Relaxed surfaces of GeS2 (Ibam)

Miller indices refer to the conventional cell with roughly a = 9.7 Å, b = 5.7 Å, c = 5.8 Å. A slab's termination, or an adsorbate's site, needn't be the most stable one. Unless it was free, the lattice is the bulk crystal's, which may come from another functional.

A (310) slab (10 Ge and 20 S atoms), relaxed in r2SCAN+rVV10:
30
Lattice="5.8593 0 0 -2.9297 10.0142 0 0 0 27.549" pbc="T T F"
S 2.93 4.041 6.95
S 0 2.065 8.252
Ge 1.464 3.706 8.587
Ge 4.395 3.706 8.587
S 0 5.366 8.865
S 0 9.351 9.509
S 2.93 3.324 10.221
S 2.93 7.078 10.233
Ge -1.459 8.568 10.995
Ge 1.459 8.568 10.995
S 0 0.054 11.737
S 0 3.682 12.206
S 0 7.77 12.477
S 2.93 1.455 13.377
Ge 1.466 3.089 13.774
Ge 4.393 3.089 13.774
S 2.93 4.724 14.172
S 2.93 8.423 15.072
S 0 2.497 15.343
S 0 6.125 15.812
Ge -1.47 7.625 16.554
Ge 1.47 7.625 16.554
S 2.93 2.854 17.328
S 0 9.115 17.316
S 2.93 6.842 18.04
S 0 0.813 18.684
Ge 1.464 2.473 18.962
Ge 4.395 2.473 18.962
S 0 4.114 19.297
S 2.93 2.138 20.599
